Relaxed structures: P-62m TaN(11-20) on P63/mmc C(0001)

3 cells of TaN(11-20) on 15 of C(0001), with [1-100] along [7-5-20]; the film is strained by +2.5% and −2.5% in the plane and +0.4% along its normal. The learned potential PET-MAD placed the film on the substrate, for up to three pairs of terminations. DFT then relaxed up to 6 Å on each side of the interface, with the rest of the substrate held and the rest of the film rigid, and the same atoms of each slab alone.

The strained slab of P-62m TaN(11-20) alone (45 N and 45 Ta atoms), relaxed in r2SCAN+rVV10:
90
Lattice="-2.456 8.5078 0 -8.596 -2.1269 0 0 0 25.6" pbc="T T F"
N -8.486 -1.601 7.05
N -5.62 -0.892 7.05
N -2.755 -0.183 7.05
N -9.485 1.676 7.05
N -6.62 2.385 7.05
N -3.755 3.094 7.05
N -10.213 4.292 7.435
N -7.348 5.001 7.435
N -4.483 5.71 7.435
Ta -8.349 3.187 7.888
Ta -5.484 3.896 7.888
Ta -2.619 4.605 7.888
Ta -9.212 6.106 7.888
Ta -6.347 6.815 7.888
Ta -3.481 7.524 7.888
Ta -8.985 0.038 7.964
Ta -6.12 0.747 7.964
Ta -3.255 1.456 7.964
N -9.713 2.627 9.556
N -6.847 3.336 9.556
N -3.982 4.045 9.556
N -10.715 5.957 9.556
N -7.85 6.666 9.556
N -4.984 7.375 9.556
N -8.986 0.038 10.02
N -6.12 0.747 10.02
N -3.255 1.456 10.02
Ta -7.146 -1.038 10.565
Ta -4.281 -0.329 10.565
Ta -1.415 0.38 10.565
Ta -7.96 1.822 10.565
Ta -5.095 2.531 10.565
Ta -2.23 3.24 10.565
Ta -10.214 4.292 10.567
Ta -7.349 5.001 10.567
Ta -4.483 5.71 10.567
N -8.503 -1.633 12.137
N -5.638 -0.924 12.137
N -2.772 -0.215 12.137
N -9.469 1.708 12.136
N -6.603 2.417 12.136
N -3.738 3.126 12.136
N -10.214 4.292 12.614
N -7.349 5 12.614
N -4.483 5.71 12.614
Ta -8.986 0.038 13.181
Ta -6.12 0.747 13.181
Ta -3.255 1.456 13.181
Ta -8.372 3.225 13.171
Ta -5.506 3.934 13.171
Ta -2.641 4.643 13.171
Ta -9.19 6.068 13.171
Ta -6.325 6.777 13.171
Ta -3.459 7.486 13.171
N -9.742 2.682 14.783
N -6.877 3.391 14.783
N -4.011 4.099 14.783
N -10.686 5.904 14.785
N -7.821 6.613 14.785
N -4.955 7.322 14.785
N -8.987 0.04 15.174
N -6.122 0.749 15.174
N -3.256 1.458 15.174
Ta -7.146 -1.022 15.739
Ta -4.281 -0.312 15.739
Ta -1.415 0.397 15.739
Ta -7.96 1.811 15.739
Ta -5.094 2.52 15.739
Ta -2.229 3.229 15.739
Ta -10.215 4.293 15.919
Ta -7.35 5.002 15.919
Ta -4.484 5.711 15.919
N -8.535 -1.455 17.335
N -5.67 -0.747 17.335
N -2.805 -0.038 17.335
N -9.44 1.545 17.334
N -6.575 2.254 17.334
N -3.709 2.963 17.334
Ta -8.382 3.216 18.188
Ta -5.517 3.926 18.188
Ta -2.651 4.635 18.188
Ta -9.186 6.094 18.194
Ta -6.32 6.803 18.194
Ta -3.455 7.512 18.194
N -10.214 4.3 18.29
N -7.349 5.009 18.29
N -4.484 5.718 18.29
Ta -8.989 0.044 18.556
Ta -6.123 0.753 18.556
Ta -3.258 1.462 18.556
